Relaxed structures from a DFT study of the aqueous cleavage of the Nb-N bond of NbO(OH)2-NHNbO(OH)2 (a cluster model of the oxidised surface of a nitride of Nb) by H3PO4; 3 further explicit waters

They can include metastable forms and fragments. Learned potentials proposed many of the starting structures.

The reactants' complex (14 H, 1 N, 2 Nb, 13 O and 1 P atoms, singlet), relaxed in B3LYP-D4 in a continuum of water:
31
pbc="F F F"
O 0.146 -2.803 1.271
Nb -0.756 -1.311 2.037
O -0.707 -1.516 3.753
O -2.574 -1.788 1.567
N -1.554 0.805 1.718
Nb -1.668 1.539 -0.264
O -0.23 2.496 -0.488
O -3.272 2.504 -0.591
O -1.562 0.033 -1.356
O 3.159 -0.468 -2.833
P 1.959 -0.181 -1.818
O 2.426 -0.666 -0.477
O 0.673 -0.785 -2.343
O 1.866 1.411 -1.87
O 1.396 2.385 1.861
O 1.022 -0.22 1.618
O 0.203 -3.287 -1.361
H 2.327 2.621 1.723
H -2.896 -1.681 0.657
H -2.496 0.786 2.13
H -3.357 3.46 -0.751
H -0.694 -0.301 -1.779
H 2.954 -0.286 -3.765
H -1.004 1.455 2.295
H 0.354 -2.404 -1.781
H 1.105 1.803 -1.37
H 0.94 2.636 1.032
H 1.565 -0.443 0.783
H 1.168 0.758 1.787
H 0.175 -2.98 0.286
H -0.669 -3.572 -1.674

The products' complex (14 H, 1 N, 2 Nb, 13 O and 1 P atoms, singlet), relaxed in B3LYP-D4 in a continuum of water:
31
pbc="F F F"
O -3.334 0.332 -1.842
Nb -1.939 -0.33 -1.069
O -0.355 0.831 -1.232
O -2.383 -1.701 0.256
N -2.258 1.049 0.75
Nb 1.162 -0.849 1.78
O 2.269 -1.365 3.005
O 0.024 0.551 2.542
O -0.219 -2.165 1.821
O 1.941 -1.526 0.058
P 2.255 -1.531 -1.459
O 1.919 -0.092 -2.013
O 1.239 -2.539 -2.13
O 3.65 -1.915 -1.783
O 2.235 0.995 1.119
O 0.573 2.923 0.283
O -1.17 -1.598 -2.374
H -0.137 1.634 -0.707
H -3.254 -1.792 0.672
H -1.506 0.931 1.449
H 0.39 1.306 3.028
H -3.144 0.846 1.22
H 0.01 3.293 0.982
H 1.015 0.279 -1.721
H 0.287 -2.202 -2.215
H 2.939 0.892 0.459
H 1.665 1.756 0.819
H 0.95 3.687 -0.182
H -2.281 2.04 0.496
H -1.502 -1.677 -3.282
H -1.039 -2.062 1.268

An intermediate (14 H, 1 N, 2 Nb, 13 O and 1 P atoms, singlet), relaxed in B3LYP-D4 in a continuum of water:
31
pbc="F F F"
O -2.65 0.561 -3.539
Nb -1.484 0.392 -2.021
O -2.043 1.123 -0.545
O -0.028 1.474 -2.55
N -0.075 -1.188 -1.496
Nb 0.159 -1.42 0.709
O 1.432 -2.55 1.049
O -1.471 -2.524 0.471
O -0.363 -0.63 2.379
O 1.315 2.307 1.727
P 1.871 1.631 0.408
O 1.692 2.499 -0.795
O 3.4 1.408 0.708
O 1.221 0.252 0.272
O -1.281 1.937 1.915
O -2.807 -1.396 -1.541
O 3.844 -0.965 1.743
H -1.647 1.738 1.017
H 0.625 1.91 -1.928
H -0.351 -2.084 -1.909
H -1.381 -3.484 0.364
H -0.792 0.258 2.39
H 0.314 2.262 1.819
H 0.839 -0.945 -1.887
H 3.907 -0.964 2.711
H 3.598 0.52 1.155
H -1.894 2.551 2.344
H -2.973 -2.021 -2.266
H -2.457 -1.93 -0.771
H -3.587 0.808 -3.477
H 3.07 -1.531 1.542

An intermediate (14 H, 1 N, 2 Nb, 13 O and 1 P atoms, singlet), relaxed in B3LYP-D4 in a continuum of water:
31
pbc="F F F"
O -0.612 -3.161 0.175
Nb -1.188 -1.735 1.321
O -1.34 -2.247 2.963
O -3.057 -1.681 0.817
N -1.248 0.471 0.999
Nb -1.827 1.095 -0.971
O -3.443 1.587 -0.611
O -1.051 2.68 -1.735
O -2.138 -0.397 -2.111
O 1.966 -0.468 -3.199
P 1.212 -0.908 -1.857
O 2.198 -1.366 -0.823
O 0.106 -1.837 -2.27
O 0.495 0.429 -1.309
O 1.839 0.941 2.682
O 0.94 -1.287 1.474
O 1.964 1.968 0.104
H 2.682 0.889 3.16
H -3.319 -1.498 -0.101
H -1.927 0.848 1.67
H -1.576 3.493 -1.808
H -1.355 -0.99 -2.3
H 2.778 0.046 -3.052
H -0.342 0.892 1.232
H 1.618 2.874 0.092
H 1.105 1.054 -0.762
H 1.218 1.361 3.299
H 1.277 -0.511 1.993
H 1.485 -1.336 0.627
H -0.384 -2.885 -0.746
H 1.923 1.68 1.046

An intermediate (14 H, 1 N, 2 Nb, 13 O and 1 P atoms, singlet), relaxed in B3LYP-D4 in a continuum of water:
31
pbc="F F F"
O -4.075 -0.237 0.281
Nb -2.397 -0.337 0.703
O -0.601 -0.283 2.135
O -2.066 1.806 1.042
N -1.389 0.194 -1.067
Nb 0.972 0.904 -1.261
O 2.617 1.473 -1.382
O 0.25 2.236 0.014
O 0.303 1.397 -3.011
O 1.215 -1.124 -1.828
P 1.463 -1.764 -0.423
O 2.947 -2.293 -0.346
O 1.332 -0.455 0.427
O 0.548 -2.877 -0.031
O 4.636 -0.391 -0.968
O -3.151 -0.344 2.832
O -1.954 -2.143 0.409
H 4.011 0.347 -1.161
H -2.732 2.415 0.683
H -1.453 -0.566 -1.749
H -1.157 2.104 0.693
H 0.911 1.763 -3.673
H 0.232 -0.35 1.576
H 3.643 -1.598 -0.596
H -1.011 -2.476 0.295
H -0.492 0.492 2.708
H 5.099 -0.556 -1.805
H -2.617 -0.659 3.58
H -4.079 -0.562 3.019
H 0.852 2.888 0.407
H -1.856 0.995 -1.503

A reactant or product on its own (4 H, 1 Nb, 7 O and 1 P atoms, singlet), relaxed in B3LYP-D4 in a continuum of water:
13
pbc="F F F"
O -0.028 1.383 2.356
P 0.492 0.132 1.784
O -0.142 -1.113 2.537
O 2.066 0.058 1.975
O 0.243 -0.114 0.269
Nb -0.636 0.357 -1.43
O -1.577 1.772 -1.182
O -1.772 -1.057 -2.007
O 0.667 0.698 -2.775
H 0.08 -1.99 2.175
H 2.515 -0.686 1.535
H -2.742 -1.006 -2.055
H 0.834 1.566 -3.181
